Relaxed structures: P63/mmc Ta2AlC(0001) on I-42d AgAlSe2(103)

8 cells of Ta2AlC(0001) on 1 of AgAlSe2(103), with [11-20] along [010]; the film is strained by −1.3% and −2.6% in the plane and +1.8% along its normal. The learned potential PET-MAD placed the film on the substrate, for up to three pairs of terminations. DFT then relaxed up to 6 Å on each side of the interface, with the rest of the substrate held and the rest of the film rigid, and the same atoms of each slab alone.

The interface (12 Ag, 28 Al, 16 C, 24 Se and 32 Ta atoms), relaxed in r2SCAN+rVV10:
112
Lattice="5.9761 0 0 -2.9881 10.4845 0 0 0 44.8" pbc="T T F"
Se 0.95 7.962 6.7
Se 1.466 3.709 7.154
Ag 2.786 9.402 7.486
Ag 2.403 6.085 7.808
Al 2.512 2.252 8.518
Se 1.773 0.008 8.57
Al 0.067 8.403 8.802
Ag 0.302 4.455 9.376
Se -1.458 6.587 9.359
Se 4.3 2.586 10.027
Ag -0.078 0.482 10.437
Se 1.474 8.781 10.735
Al 3.028 7.006 11.179
Se 1.683 5.048 11.58
Al 2.988 3.086 11.974
Se 1.494 1.289 12.475
Ag 0 9.605 12.749
Se -1.712 7.623 13.136
Ag 0 5.64 13.524
Se 4.482 3.472 13.798
Al 0 1.675 14.299
Se 1.712 10.178 14.686
Al 2.988 8.195 15.074
Se 1.494 6.399 15.574
Ag 2.988 4.23 15.848
Se 1.276 2.248 16.236
Ag 2.988 0.265 16.623
Se -1.494 8.581 16.898
Al 0 6.785 17.398
Se -1.276 4.803 17.786
Al 0 2.82 18.173
Se 4.482 1.024 18.674
Ag 2.988 9.34 18.948
Se 1.319 7.279 19.386
Ag 3.084 5.276 19.864
Se 1.364 3.248 20.087
Al 2.902 1.503 20.377
Se -1.159 9.885 20.75
Al 0.013 7.869 21.311
Ag 2.47 10.31 21.777
Se 4.457 2.249 22.032
Se -1.524 6.185 22.053
Se 1.318 8.454 23.221
Ag -0.586 4.388 23.893
Al 3.316 7.264 23.935
Al 3.895 1.525 24.157
Se 0.997 0.045 24.294
Se 2.31 4.46 24.265
Ta 0.944 8.71 26.195
Ta 2.421 0.848 26.309
Ta 5.437 0.861 26.296
Ta 0.903 3.514 26.292
Ta 3.909 3.497 26.257
Ta -0.569 6.148 26.3
Ta 2.424 6.134 26.313
Ta -2.038 8.733 26.259
C 2.415 2.625 27.534
C 0.919 5.226 27.538
C 3.916 5.243 27.53
C -0.538 7.877 27.531
C 2.413 7.892 27.535
C 0.941 10.451 27.529
C -0.575 2.604 27.551
C -2.055 10.472 27.573
Ta 0.933 1.745 28.834
Ta 3.913 1.741 28.82
Ta -0.573 4.355 28.821
Ta 2.425 4.36 28.834
Ta 0.936 6.981 28.815
Ta 3.92 6.989 28.821
Ta -0.55 9.594 28.824
Ta 2.423 9.599 28.83
Al 2.422 0.854 31.077
Al 5.41 0.854 31.077
Al 0.928 3.475 31.077
Al 3.916 3.475 31.077
Al -0.566 6.096 31.077
Al 2.422 6.096 31.077
Al -2.06 8.717 31.077
Al 0.928 8.717 31.077
Ta 0.928 1.735 33.332
Ta 3.916 1.735 33.332
Ta -0.566 4.356 33.332
Ta 2.422 4.356 33.332
Ta 0.928 6.977 33.332
Ta 3.916 6.977 33.332
Ta -0.566 9.598 33.332
Ta 2.422 9.598 33.332
C -0.565 2.611 34.625
C 2.423 2.611 34.625
C 0.929 5.232 34.625
C 3.917 5.232 34.625
C -0.565 7.853 34.625
C 2.423 7.853 34.625
C -2.059 10.475 34.625
C 0.929 10.475 34.625
Ta 2.421 0.869 35.903
Ta 5.409 0.869 35.903
Ta 0.927 3.49 35.903
Ta 3.915 3.49 35.903
Ta -0.567 6.111 35.903
Ta 2.421 6.111 35.903
Ta -2.061 8.732 35.903
Ta 0.927 8.732 35.903
Al 0.927 1.738 38.147
Al 3.915 1.738 38.147
Al -0.567 4.359 38.147
Al 2.421 4.359 38.147
Al 0.927 6.98 38.147
Al 3.915 6.98 38.147
Al -0.567 9.601 38.147
Al 2.421 9.601 38.147

The strained slab of P63/mmc Ta2AlC(0001) alone (16 Al, 16 C and 32 Ta atoms), relaxed in r2SCAN+rVV10:
64
Lattice="5.9761 0 0 -2.9881 10.4845 0 0 0 25.6" pbc="T T F"
Ta 2.388 0.864 6.913
Ta 5.377 0.864 6.913
Ta 0.894 3.485 6.913
Ta 3.882 3.485 6.913
Ta -0.6 6.106 6.913
Ta 2.388 6.106 6.913
Ta -2.094 8.727 6.913
Ta 0.894 8.727 6.913
C -0.596 2.609 8.152
C 2.392 2.609 8.152
C 0.898 5.23 8.152
C 3.886 5.23 8.152
C -0.596 7.851 8.152
C 2.392 7.851 8.152
C -2.09 10.472 8.152
C 0.898 10.472 8.152
Ta 0.901 1.732 9.432
Ta 3.889 1.732 9.432
Ta -0.593 4.353 9.432
Ta 2.395 4.353 9.432
Ta 0.901 6.974 9.432
Ta 3.889 6.974 9.432
Ta -0.593 9.595 9.432
Ta 2.395 9.595 9.432
Al 2.393 0.844 11.686
Al 5.381 0.844 11.686
Al 0.899 3.465 11.686
Al 3.887 3.465 11.686
Al -0.595 6.086 11.686
Al 2.393 6.086 11.686
Al -2.089 8.707 11.686
Al 0.899 8.707 11.686
Ta 0.899 1.725 13.941
Ta 3.887 1.725 13.941
Ta -0.595 4.346 13.941
Ta 2.393 4.346 13.941
Ta 0.899 6.967 13.941
Ta 3.887 6.967 13.941
Ta -0.595 9.588 13.941
Ta 2.393 9.588 13.941
C -0.595 2.601 15.234
C 2.393 2.601 15.234
C 0.899 5.222 15.234
C 3.887 5.222 15.234
C -0.595 7.843 15.234
C 2.393 7.843 15.234
C -2.089 10.464 15.234
C 0.899 10.464 15.234
Ta 2.392 0.859 16.511
Ta 5.38 0.859 16.511
Ta 0.897 3.48 16.511
Ta 3.886 3.48 16.511
Ta -0.596 6.101 16.511
Ta 2.392 6.101 16.511
Ta -2.091 8.722 16.511
Ta 0.898 8.722 16.511
Al 0.897 1.728 18.756
Al 3.885 1.728 18.756
Al -0.597 4.349 18.756
Al 2.391 4.349 18.756
Al 0.897 6.97 18.756
Al 3.885 6.97 18.756
Al -0.597 9.591 18.756
Al 2.391 9.591 18.756

The interface (12 Ag, 28 Al, 16 C, 24 Se and 32 Ta atoms), relaxed in r2SCAN+rVV10:
112
Lattice="5.9761 0 0 -2.9881 10.4845 0 0 0 44.8" pbc="T T F"
Se -1.638 8.941 6.577
Se -1.278 5.257 7.694
Al -0.579 7.537 7.942
Se 4.563 1.524 8.833
Ag -2.552 9.796 8.777
Al -0.337 3.574 9.008
Se 1.244 7.983 9.413
Ag 3.106 6.109 9.643
Se 1.685 3.844 10.135
Al 3.024 1.856 10.598
Se -1.323 10.432 11.018
Al 0.02 8.47 11.387
Se -1.493 6.664 11.873
Ag 0.016 4.475 12.087
Se 4.264 2.513 12.558
Ag 0 0.531 12.946
Se 1.494 8.847 13.22
Al 2.988 7.05 13.721
Se 1.712 5.068 14.108
Al 2.988 3.086 14.495
Se 1.494 1.289 14.996
Ag 0 9.605 15.27
Se -1.712 7.623 15.658
Ag 0 5.64 16.045
Se 4.482 3.472 16.32
Al 0 1.675 16.82
Se 1.712 10.178 17.207
Al 2.988 8.195 17.595
Se 1.494 6.399 18.095
Ag 2.988 4.23 18.37
Se 1.276 2.248 18.757
Ag 2.988 0.265 19.145
Se -1.494 8.581 19.419
Al 0.021 6.781 19.928
Se -1.39 4.9 20.383
Al -0.138 2.874 20.561
Se 4.526 0.976 21.229
Se 1.448 7.582 21.671
Ag -2.518 9.42 21.795
Se 1.545 3.428 22.056
Ag 3.155 5.777 22.566
Al 3.098 1.843 22.953
Ag 5.002 0.083 23.989
Ag 0.699 4.75 24.125
Al 1.354 8 24.067
Se 1.714 0.352 24.227
Se -1.096 7.31 24.267
Se 3.774 3.632 24.411
Ta 3.586 1.372 26.269
Ta -0.901 9.19 26.306
Ta 0.606 1.327 26.404
Ta 2.104 3.98 26.442
Ta 0.587 6.559 26.352
Ta 3.57 6.588 26.389
Ta 2.075 9.159 26.392
Ta -0.83 3.967 26.493
C 2.112 2.205 27.637
C 5.075 2.206 27.649
C -0.905 7.451 27.634
C -2.381 10.079 27.611
C 0.594 10.079 27.587
C 3.604 4.838 27.676
C 0.623 4.855 27.719
C 2.081 7.443 27.664
Ta 2.102 0.467 28.905
Ta 5.072 0.462 28.891
Ta 0.613 3.075 28.946
Ta 0.59 8.339 28.916
Ta 3.589 8.34 28.918
Ta 3.59 3.079 28.951
Ta -0.894 5.721 28.95
Ta 2.104 5.717 28.964
Al 0.604 1.353 31.185
Al 3.592 1.353 31.185
Al -0.891 3.974 31.185
Al 2.098 3.974 31.185
Al 0.604 6.595 31.185
Al 3.592 6.595 31.185
Al -0.891 9.216 31.185
Al 2.098 9.216 31.185
Ta 2.097 0.472 33.44
Ta 5.085 0.472 33.44
Ta 0.603 3.093 33.44
Ta 3.592 3.093 33.44
Ta -0.891 5.714 33.44
Ta 2.097 5.714 33.44
Ta 0.603 8.335 33.44
Ta 3.591 8.335 33.44
C 2.098 2.216 34.733
C 5.086 2.216 34.733
C 0.604 4.837 34.733
C 3.592 4.837 34.733
C -0.89 7.459 34.733
C 2.098 7.459 34.733
C -2.384 10.08 34.733
C 0.604 10.08 34.733
Ta 0.603 1.337 36.011
Ta 3.591 1.337 36.011
Ta -0.891 3.959 36.011
Ta 2.096 3.959 36.011
Ta 0.602 6.58 36.011
Ta 3.591 6.58 36.011
Ta -0.892 9.201 36.011
Ta 2.096 9.201 36.011
Al 2.096 0.469 38.255
Al 5.084 0.469 38.255
Al 0.602 3.09 38.255
Al 3.59 3.09 38.255
Al -0.892 5.711 38.255
Al 2.096 5.711 38.255
Al 0.602 8.332 38.255
Al 3.59 8.332 38.255

The interface (12 Ag, 28 Al, 16 C, 24 Se and 32 Ta atoms), relaxed in r2SCAN+rVV10:
112
Lattice="5.9761 0 0 -2.9881 10.4845 0 0 0 46.08" pbc="T T F"
Se -1.638 8.941 7.006
Se -1.278 5.257 8.123
Al -0.579 7.537 8.372
Ag -2.552 9.796 9.207
Se 4.563 1.524 9.263
Al -0.337 3.574 9.437
Se 1.244 7.983 9.843
Ag 3.106 6.109 10.072
Se 1.685 3.844 10.564
Al 3.024 1.856 11.028
Se -1.323 10.432 11.447
Al 0.02 8.47 11.816
Se -1.493 6.664 12.302
Ag 0.016 4.475 12.517
Se 4.264 2.513 12.988
Ag 0 0.531 13.375
Se 1.494 8.847 13.649
Al 2.988 7.05 14.15
Se 1.712 5.068 14.537
Al 2.988 3.086 14.925
Se 1.494 1.289 15.425
Ag 0 9.605 15.7
Se -1.712 7.623 16.087
Ag 0 5.64 16.474
Se 4.482 3.472 16.749
Al 0 1.675 17.249
Se 1.712 10.178 17.637
Al 2.988 8.195 18.024
Se 1.494 6.399 18.525
Ag 2.988 4.23 18.799
Se 1.276 2.248 19.186
Ag 2.988 0.265 19.574
Se -1.494 8.581 19.848
Al 0.03 6.803 20.415
Se -1.35 4.872 20.823
Al -0.056 2.883 21.044
Se 4.605 0.961 21.494
Ag 2.902 9.148 21.883
Se 1.231 7.266 22.483
Se 1.583 3.228 22.724
Ag 3.108 5.419 22.997
Al 3.057 1.42 23.218
Se -1.155 9.907 23.585
Al 0.165 8.068 24.562
Se 4.373 2.497 24.883
Ag 0.971 4.177 25.115
Se -1.701 6.538 25.109
Ag 0.549 0.894 25.363
Al 0.729 7.904 27.142
Al 3.593 2.517 27.205
Al -0.748 5.215 27.151
Al 2.064 5.161 27.226
Al 3.641 7.783 27.216
Al -0.897 10.429 27.225
Al 0.72 2.671 27.261
Al 2.148 10.343 27.256
Ta 3.634 0.816 29.419
Ta -0.84 3.445 29.391
Ta 0.635 6.079 29.421
Ta 3.624 6.061 29.404
Ta -0.847 8.692 29.404
Ta 2.145 8.685 29.444
Ta 0.642 0.825 29.502
Ta 2.147 3.439 29.457
C 2.151 1.699 30.727
C 5.116 1.712 30.712
C 0.644 4.328 30.703
C 3.644 4.327 30.702
C -0.857 6.943 30.694
C 2.142 6.934 30.706
C -2.334 9.556 30.72
C 0.646 9.563 30.713
Ta 0.644 2.583 31.995
Ta 3.64 2.577 31.992
Ta -0.847 5.202 31.982
Ta 2.144 5.2 31.988
Ta 0.644 7.817 31.986
Ta 3.637 7.817 31.989
Ta -0.843 10.437 32.006
Ta 2.14 10.441 32.002
Al 0.65 0.838 34.248
Al 3.638 0.838 34.248
Al -0.844 3.459 34.248
Al 2.144 3.459 34.248
Al 0.65 6.08 34.248
Al 3.638 6.08 34.248
Al -0.844 8.701 34.248
Al 2.144 8.701 34.248
Ta 0.653 2.578 36.489
Ta 3.641 2.578 36.489
Ta -0.841 5.199 36.489
Ta 2.147 5.199 36.489
Ta 0.653 7.82 36.489
Ta 3.641 7.82 36.489
Ta -0.841 10.441 36.489
Ta 2.147 10.441 36.489
C 2.149 1.7 37.791
C 5.138 1.7 37.791
C 0.655 4.321 37.791
C 3.643 4.321 37.791
C -0.839 6.942 37.791
C 2.149 6.942 37.791
C -2.333 9.563 37.791
C 0.655 9.563 37.791
Ta 0.655 0.827 39.089
Ta 3.643 0.827 39.089
Ta -0.839 3.448 39.089
Ta 2.149 3.448 39.089
Ta 0.655 6.069 39.089
Ta 3.643 6.069 39.089
Ta -0.839 8.691 39.089
Ta 2.149 8.691 39.089

The strained slab of P63/mmc Ta2AlC(0001) alone (16 Al, 16 C and 32 Ta atoms), relaxed in r2SCAN+rVV10:
64
Lattice="5.9761 0 0 -2.9881 10.4845 0 0 0 25.6" pbc="T T F"
Al 0.691 2.597 6.847
Al 3.679 2.597 6.847
Al -0.803 5.218 6.848
Al 2.184 5.218 6.847
Al 0.691 7.839 6.848
Al 3.679 7.839 6.847
Al -0.803 10.46 6.848
Al 2.185 10.46 6.848
Ta 0.69 0.854 9.099
Ta 3.678 0.854 9.099
Ta -0.804 3.475 9.099
Ta 2.184 3.475 9.099
Ta 0.69 6.096 9.099
Ta 3.678 6.097 9.099
Ta -0.804 8.718 9.099
Ta 2.184 8.718 9.1
C 2.186 1.731 10.38
C 5.174 1.731 10.38
C 0.692 4.352 10.38
C 3.68 4.352 10.38
C -0.802 6.973 10.38
C 2.186 6.973 10.38
C -2.296 9.594 10.38
C 0.692 9.594 10.38
Ta 0.692 2.605 11.665
Ta 3.68 2.605 11.665
Ta -0.802 5.226 11.665
Ta 2.186 5.226 11.665
Ta 0.692 7.847 11.665
Ta 3.68 7.847 11.665
Ta -0.802 10.469 11.665
Ta 2.186 10.469 11.665
Al 0.69 0.866 13.919
Al 3.678 0.866 13.919
Al -0.804 3.487 13.919
Al 2.184 3.487 13.919
Al 0.69 6.109 13.919
Al 3.678 6.109 13.919
Al -0.804 8.73 13.919
Al 2.184 8.73 13.919
Ta 0.694 2.607 16.159
Ta 3.682 2.607 16.159
Ta -0.8 5.228 16.159
Ta 2.188 5.228 16.159
Ta 0.694 7.849 16.159
Ta 3.682 7.849 16.159
Ta -0.8 10.47 16.159
Ta 2.188 10.47 16.159
C 2.19 1.728 17.461
C 5.178 1.728 17.461
C 0.696 4.349 17.461
C 3.684 4.349 17.461
C -0.798 6.971 17.461
C 2.19 6.971 17.461
C -2.292 9.592 17.461
C 0.696 9.592 17.461
Ta 0.695 0.856 18.759
Ta 3.683 0.856 18.759
Ta -0.799 3.477 18.759
Ta 2.189 3.477 18.759
Ta 0.695 6.098 18.759
Ta 3.683 6.098 18.759
Ta -0.799 8.719 18.759
Ta 2.189 8.719 18.759
